Relaxed crystal structures

KIrTe2 (R-3m), relaxed in r2SCAN:
{"group": "R-3m", "cell": {"a": 4.111, "c": 23.082}, "sites": [["K", "3a", 0, 0, 0], ["Ir", "3b", 0, 0, 0.5], ["Te", "6c", 0, 0, 0.2224]]}

KRhTe2 (R-3m), relaxed in r2SCANh:
{"group": "R-3m", "cell": {"a": 4.088, "c": 23.184}, "sites": [["K", "3a", 0, 0, 0], ["Rh", "3b", 0, 0, 0.5], ["Te", "6c", 0, 0, 0.2227]]}

RbRhTe2 (P-3m1), relaxed in r2SCAN+rVV10:
{"group": "P-3m1", "cell": {"a": 4.094, "c": 8.049}, "sites": [["Rb", "1a", 0, 0, 0], ["Rh", "1b", 0, 0, 0.5], ["Te", "2d", "1/3", "2/3", 0.3388]]}

RbRhTe2 (P63/mmc), relaxed in r2SCAN+rVV10:
{"group": "P6_3/mmc", "cell": {"a": 4.094, "c": 16.101}, "sites": [["Rb", "2b", 0, 0, 0.25], ["Rh", "2a", 0, 0, 0], ["Te", "4f", "1/3", "2/3", 0.0805]]}
